Relaxed surfaces of I6Tl2Sn (Fm-3m)

Miller indices refer to the conventional cell with roughly a = 11.4 Å. A slab's termination, or an adsorbate's site, needn't be the most stable one. Unless it was free, the lattice is the bulk crystal's, which may come from another functional.

A (111) slab (12 I, 2 Sn and 4 Tl atoms), relaxed in r2SCAN with the first 8 atoms held:
18
Lattice="8.0859 0 0 -4.0429 7.0026 0 0 0 24.3071" pbc="T T F"
I 2.024 1.168 10.505
I 6.062 1.168 10.505
Tl 0 4.668 10.503
I 4.043 4.666 10.505
Tl 0 0 13.804
I 4.043 0.003 13.802
I 2.024 3.5 13.802
I 6.062 3.5 13.802
I 0 2.388 7.222
I -1.975 5.808 7.222
I 1.975 5.808 7.222
Tl 4.043 2.334 7.945
Sn 0 0 8.734
Sn 0 4.668 15.573
Tl 4.043 2.334 16.362
I 0 2.28 17.085
I -2.068 5.862 17.085
I 2.068 5.862 17.085

A (110) slab (18 I, 3 Sn and 6 Tl atoms), relaxed in r2SCAN with the first 13 atoms held:
27
Lattice="8.0859 0 0 0 11.4352 0 0 0 26.5337" pbc="T T F"
I 2.024 0 11.248
I 6.062 0 11.248
I 2.019 5.718 11.243
I 6.067 5.718 11.243
Tl 0 2.859 13.267
I 4.043 2.855 13.267
Sn 4.043 5.718 13.267
Tl 0 8.576 13.267
I 4.043 8.58 13.267
I 2.024 0 15.286
I 6.062 0 15.286
I 2.019 5.718 15.291
I 6.067 5.718 15.291
I 2.127 0 7.199
I 5.959 0 7.199
Sn 0 0 9.052
I 0 2.836 9.293
I 0 8.6 9.293
Tl 4.043 2.27 9.618
Tl 4.043 9.165 9.618
Tl 4.043 2.27 16.916
Tl 4.043 9.165 16.916
I 0 2.836 17.241
I 0 8.6 17.241
Sn 0 0 17.482
I 2.127 0 19.335
I 5.959 0 19.335

A (211) slab (30 I, 5 Sn and 10 Tl atoms), relaxed in r2SCAN with the first 13 atoms held:
45
Lattice="8.0859 0 0 0 19.8063 0 0 0 26.0738" pbc="T T F"
I 2.024 1.653 11.871
I 6.062 1.653 11.871
I 2.019 11.552 11.868
I 6.067 11.552 11.868
I 0 8.255 13.034
Tl 4.043 8.253 13.037
Sn 4.043 13.204 13.037
I 0 18.154 13.04
Tl 4.043 18.156 13.037
I 2.024 4.95 14.203
I 6.062 4.95 14.203
I 2.019 14.857 14.205
I 6.067 14.857 14.205
I 1.438 5.138 7.183
I 1.235 13.887 7.688
Sn 3.843 6.667 7.761
I 7.937 11.364 8.104
I 0.016 1.699 8.39
I 6.525 8.813 8.689
Tl 4.097 1.351 9.137
Tl 4.129 11.254 9.051
I 2.036 18.091 9.526
I 6.025 18.11 9.511
I 4.882 4.788 9.717
I 2.524 8.182 9.844
Tl 0.304 4.602 10.312
I 4.053 14.872 10.697
Sn 8.055 19.748 10.656
Tl 0.527 15.107 10.797
Tl 0.527 11.301 15.277
Sn 8.055 6.66 15.418
I 4.053 11.536 15.377
Tl 0.304 2 15.762
I 2.524 18.226 16.23
I 4.882 1.814 16.357
I 2.036 8.318 16.547
I 6.025 8.298 16.563
Tl 4.097 5.251 16.937
Tl 4.129 15.155 17.023
I 6.525 17.596 17.385
I 0.016 4.904 17.684
I 7.937 15.044 17.97
Sn 3.843 19.741 18.313
I 1.235 12.521 18.386
I 1.438 1.464 18.891

A (311) slab (18 I, 3 Sn and 6 Tl atoms), relaxed in r2SCAN with the first 9 atoms held:
27
Lattice="8.0859 0 0 -4.0429 13.4089 0 0 0 26.4736" pbc="T T F"
I 2.024 5.483 12.374
I 6.062 5.483 12.374
Tl 0 12.19 12.375
I 4.043 12.188 12.378
Sn 0 7.314 13.237
Tl 0 2.438 14.099
I 4.043 2.439 14.096
I -2.024 9.145 14.1
I 2.024 9.145 14.1
I 0 1.163 7.133
Tl 4.043 0.691 8.094
I -2.008 11.465 8.963
I 2.008 11.465 8.963
Sn 4.043 13.368 9.68
I 2.039 1.743 10.677
I 6.047 1.743 10.677
I 0 8.554 10.673
Tl 4.043 8.855 11.378
Tl 4.043 5.773 15.095
I 0 6.074 15.801
I -2.039 12.885 15.796
I 2.039 12.885 15.796
Sn 4.043 1.26 16.794
I 2.008 3.163 17.511
I 6.078 3.163 17.511
Tl 0 0.528 18.38
I 4.043 0.056 19.341
